Relaxed surfaces of Sc3Ag2Zn2 (Immm)

Miller indices refer to the conventional cell with roughly a = 3.3 Å, b = 4.5 Å, c = 18.4 Å. A slab's termination, or an adsorbate's site, needn't be the most stable one. Unless it was free, the lattice is the bulk crystal's, which may come from another functional.

A (001) slab (4 Ag, 6 Sc and 4 Zn atoms), relaxed in r2SCAN:
14
Lattice="3.2356 0 0 0 4.4973 0 0 0 31.2151" pbc="T T F"
Sc 1.618 0 7.547
Ag 0 2.249 8.349
Zn 0 0 9.82
Sc 1.618 2.249 10.998
Zn 0 0 12.221
Ag 0 2.249 13.638
Sc 1.618 0 14.58
Sc 0 2.249 16.635
Ag 1.618 0 17.577
Zn 1.618 2.249 18.994
Sc 0 0 20.217
Zn 1.618 2.249 21.395
Ag 1.618 0 22.866
Sc 0 2.249 23.668

A (112) slab (10 Ag, 15 Sc and 10 Zn atoms), relaxed in r2SCAN:
35
Lattice="5.5403 0 0 -0.8805 9.5572 0 0 0 26.0814" pbc="T T F"
Ag 0.948 2.855 7.62
Sc 3.735 3.755 7.706
Zn 1.87 8.3 7.929
Sc -0.821 9.43 8.095
Sc 0.931 5.714 8.23
Zn 2.776 1.099 8.379
Ag 3.716 6.576 8.523
Ag 4.665 2.173 9.901
Zn 0.05 7.656 10.126
Sc 1.878 3.097 10.242
Sc 2.847 8.89 10.613
Zn 0.953 0.435 10.787
Sc 4.612 5.019 10.771
Ag 1.863 5.964 10.99
Ag 2.707 1.465 12.522
Sc -0.062 2.295 12.738
Zn 3.681 6.965 12.654
Sc 0.881 8.114 13.041
Sc 2.703 4.375 13.344
Zn 3.62 9.262 13.427
Ag -0.066 5.205 13.559
Ag 0.779 0.706 15.092
Sc 3.569 1.651 15.31
Zn 1.689 6.235 15.295
Sc 4.454 7.337 15.469
Sc 0.763 3.573 15.84
Zn 1.711 8.571 15.956
Ag 3.517 4.497 16.18
Ag 4.466 0.094 17.559
Zn -0.134 5.571 17.702
Sc 1.71 0.956 17.852
Sc 2.582 6.797 17.986
Zn -0.109 7.927 18.153
Sc 4.446 2.915 18.376
Ag 1.694 3.815 18.462

A (101) slab (16 Ag, 24 Sc and 16 Zn atoms), relaxed in r2SCAN:
56
Lattice="4.4973 0 0 0 18.6611 0 0 0 27.6464" pbc="T T F"
Sc 0 18.465 7.879
Sc 2.249 3.27 8.171
Sc 0 12.875 8.179
Ag 2.249 6.244 8.556
Zn 0 7.704 8.803
Ag 0 15.685 8.868
Zn 2.249 17.013 8.886
Zn 0 10.174 9.254
Zn 2.249 0.729 9.356
Ag 2.249 11.629 9.372
Ag 0 2.177 9.492
Sc 0 5.084 9.934
Sc 2.249 14.494 10.152
Sc 2.249 8.747 10.434
Sc 0 18.018 10.893
Sc 0 12.317 11.153
Sc 2.249 2.832 11.308
Ag 2.249 5.852 11.618
Zn 0 7.26 11.854
Ag 0 15.172 11.965
Zn 0 9.655 12.217
Zn 2.249 16.569 12.19
Ag 2.249 11.079 12.475
Zn 2.249 0.272 12.672
Ag 0 1.717 12.809
Sc 0 4.695 13.111
Sc 2.249 14.015 13.381
Sc 2.249 8.221 13.617
Sc 0 17.527 14.029
Sc 0 11.733 14.265
Sc 2.249 2.391 14.535
Ag 2.249 5.37 14.838
Zn 0 6.814 14.974
Ag 0 14.669 15.171
Zn 2.249 16.093 15.429
Zn 0 9.178 15.456
Ag 2.249 10.575 15.681
Zn 2.249 18.488 15.793
Ag 0 1.234 16.028
Sc 0 4.254 16.338
Sc 2.249 13.43 16.494
Sc 2.249 7.73 16.753
Sc 0 17.001 17.212
Sc 0 11.254 17.494
Sc 2.249 2.002 17.712
Ag 2.249 4.91 18.154
Zn 0 6.358 18.29
Ag 0 14.119 18.275
Zn 2.249 15.574 18.393
Zn 0 8.735 18.761
Ag 2.249 10.063 18.778
Zn 2.249 18.044 18.844
Ag 0 0.843 19.09
Sc 0 3.817 19.476
Sc 2.249 12.873 19.468
Sc 2.249 7.283 19.767

A (110) slab (16 Ag, 24 Sc and 16 Zn atoms), relaxed in r2SCAN:
56
Lattice="5.5403 0 0 0 18.3785 0 0 0 25.4059" pbc="T T F"
Sc 0.049 0 7.667
Zn 2.774 1.185 7.761
Zn 2.774 17.193 7.761
Sc 4.666 5.609 8.744
Sc 4.666 12.77 8.744
Ag 4.631 2.677 8.799
Sc 1.85 3.595 8.762
Sc 1.85 14.784 8.762
Ag 4.631 15.702 8.799
Ag 1.887 6.491 8.882
Ag 1.887 11.887 8.882
Zn 1.033 1.21 9.987
Sc 0.96 9.189 10.023
Zn 1.033 17.168 9.987
Zn 3.697 7.996 10.122
Zn 3.697 10.383 10.122
Sc 3.838 0 10.341
Sc 2.803 5.552 11.343
Ag 0.04 6.512 11.261
Ag 0.04 11.866 11.261
Sc 2.803 12.826 11.343
Ag 2.727 2.612 11.407
Sc 5.491 3.485 11.436
Sc 5.491 14.894 11.436
Ag 2.727 15.767 11.407
Zn 1.91 7.979 12.455
Zn 1.91 10.399 12.455
Sc 1.6 0 12.715
Sc 4.693 9.189 12.691
Zn 4.382 1.21 12.951
Zn 4.382 17.169 12.951
Sc 0.801 5.704 13.97
Ag 3.565 6.577 13.999
Ag 3.565 11.801 13.999
Sc 0.801 12.674 13.97
Ag 0.712 2.677 14.145
Sc 3.489 3.637 14.063
Sc 3.489 14.741 14.063
Ag 0.712 15.701 14.145
Sc 2.454 9.189 15.065
Zn 2.596 1.194 15.284
Zn 2.596 17.185 15.284
Sc 5.332 0 15.383
Zn 5.259 7.979 15.419
Zn 5.259 10.399 15.419
Ag 4.405 2.698 16.524
Ag 4.405 15.68 16.524
Sc 4.442 5.594 16.644
Ag 1.661 6.513 16.607
Ag 1.661 11.866 16.607
Sc 4.442 12.784 16.644
Sc 1.627 3.581 16.662
Sc 1.627 14.798 16.662
Zn 3.518 8.004 17.645
Zn 3.518 10.375 17.645
Sc 0.703 9.189 17.739

A (105) slab (10 Ag, 15 Sc and 10 Zn atoms), relaxed in r2SCAN:
35
Lattice="4.4973 0 0 -2.2486 12.2423 0 0 0 25.6612" pbc="T T F"
Ag 2.249 0.946 7.646
Zn 0 5.533 7.596
Sc 0 8.549 7.931
Zn 0 2.169 7.953
Sc 2.249 3.89 8.221
Ag 2.249 6.811 8.339
Sc 2.249 11.479 8.266
Ag 0 10.847 9.851
Zn 0 3.433 10.072
Sc 0 6.307 10.265
Sc 2.249 8.941 10.298
Sc 2.249 1.572 10.505
Ag 2.249 4.597 11.028
Zn 2.249 11.708 11.038
Ag 0 8.657 12.135
Zn 0 1.367 12.531
Sc 0 4.175 12.796
Sc 0 11.657 12.831
Sc 2.249 6.897 12.866
Zn 2.249 9.705 13.131
Ag 2.249 2.415 13.526
Ag 0 6.475 14.633
Zn 2.249 11.607 14.623
Sc 0 9.501 15.157
Sc 0 2.131 15.363
Sc 2.249 4.765 15.396
Zn 2.249 7.639 15.589
Ag 2.249 0.225 15.81
Ag 0 4.261 17.323
Sc 0 7.182 17.44
Sc 2.249 11.835 17.396
Sc 2.249 2.523 17.73
Zn 2.249 8.903 17.708
Ag 0 10.126 18.015
Zn 2.249 5.539 18.065

A (103) slab (8 Ag, 12 Sc and 8 Zn atoms), relaxed in r2SCAN:
28
Lattice="4.4973 0 0 -2.2486 10.3922 0 0 0 25.8774" pbc="T T F"
Sc 2.249 1.598 7.675
Zn 0 9.049 8.086
Ag 0 0.089 8.544
Sc 2.249 7.421 8.738
Ag 2.249 4.317 8.84
Zn 0 5.628 9.192
Sc 0 2.816 9.87
Sc 2.249 0.234 10.377
Zn 0 7.616 10.636
Ag 2.249 8.919 11.301
Sc 2.249 5.785 11.466
Ag 2.249 2.806 11.763
Zn 0 3.979 12.523
Sc 0 1.187 12.751
Sc 0 9.02 13.126
Zn 0 6.228 13.355
Ag 2.249 7.401 14.115
Sc 2.249 4.422 14.412
Ag 2.249 1.288 14.577
Zn 0 2.59 15.241
Sc 2.249 9.973 15.501
Sc 0 7.391 16.008
Zn 0 4.578 16.686
Ag 2.249 5.889 17.038
Sc 2.249 2.785 17.14
Ag 0 10.118 17.334
Zn 0 1.158 17.792
Sc 2.249 8.609 18.202

A (100) slab (14 Ag, 21 Sc and 14 Zn atoms), relaxed in r2SCAN:
49
Lattice="4.4973 0 0 0 18.3785 0 0 0 24.6068" pbc="T T F"
Ag 2.249 6.518 7.507
Zn 0 7.939 7.497
Zn 0 10.44 7.497
Ag 2.249 11.86 7.507
Sc 2.249 3.572 7.554
Sc 2.249 14.806 7.554
Sc 0 0 7.765
Ag 0 2.634 8.988
Sc 2.249 9.189 9.046
Ag 0 15.745 8.988
Zn 2.249 1.202 9.115
Sc 0 5.592 9.08
Sc 0 12.787 9.08
Zn 2.249 17.176 9.115
Sc 2.249 3.585 10.678
Ag 2.249 6.579 10.659
Zn 0 7.988 10.663
Zn 0 10.39 10.663
Ag 2.249 11.799 10.659
Sc 2.249 14.793 10.678
Sc 0 0 10.767
Zn 2.249 1.22 12.303
Ag 0 2.669 12.303
Sc 0 5.651 12.303
Sc 2.249 9.189 12.303
Sc 0 12.728 12.303
Ag 0 15.71 12.303
Zn 2.249 17.159 12.303
Sc 0 0 13.84
Sc 2.249 3.585 13.928
Ag 2.249 6.579 13.948
Zn 0 7.988 13.943
Zn 0 10.39 13.943
Ag 2.249 11.799 13.948
Sc 2.249 14.793 13.928
Zn 2.249 1.202 15.492
Sc 0 5.592 15.527
Sc 0 12.787 15.527
Zn 2.249 17.176 15.492
Ag 0 2.634 15.619
Sc 2.249 9.189 15.561
Ag 0 15.745 15.619
Sc 0 0 16.842
Sc 2.249 3.572 17.053
Ag 2.249 6.518 17.1
Zn 0 7.939 17.11
Zn 0 10.44 17.11
Ag 2.249 11.86 17.1
Sc 2.249 14.806 17.053

A (114) slab (10 Ag, 15 Sc and 10 Zn atoms), relaxed in r2SCAN:
35
Lattice="5.5403 0 0 1.0091 10.5847 0 0 0 25.277" pbc="T T F"
Sc 0.759 5.629 7.453
Zn 1.821 8.125 7.733
Ag 3.559 6.234 8.121
Sc 4.773 9.127 8.169
Ag 4.781 1.665 8.275
Sc 1.991 2.546 8.641
Zn 2.031 10.347 8.617
Sc 4.687 4.134 9.723
Zn 5.576 6.878 9.789
Ag 1.873 5.015 10.158
Ag 2.946 0.48 10.325
Sc 2.852 8.105 10.483
Zn 5.617 9.037 10.884
Sc 0.146 1.102 10.986
Zn 3.703 5.669 11.955
Sc 2.815 2.932 12.089
Ag 5.586 3.779 12.382
Sc 0.881 6.674 12.639
Ag 1.715 9.569 12.895
Sc 4.486 10.417 13.188
Zn 3.599 7.68 13.322
Sc 0.606 1.661 14.291
Zn 1.684 4.311 14.393
Sc 4.45 5.243 14.794
Ag 3.346 2.284 14.952
Ag 5.428 8.333 15.119
Zn 1.725 6.471 15.488
Sc 2.614 9.215 15.554
Sc 4.302 0.218 16.636
Zn 5.27 3.002 16.66
Ag 1.511 1.099 17.002
Sc 2.529 4.221 17.108
Ag 3.742 7.114 17.156
Zn 5.481 5.224 17.544
Sc 1.002 7.72 17.824
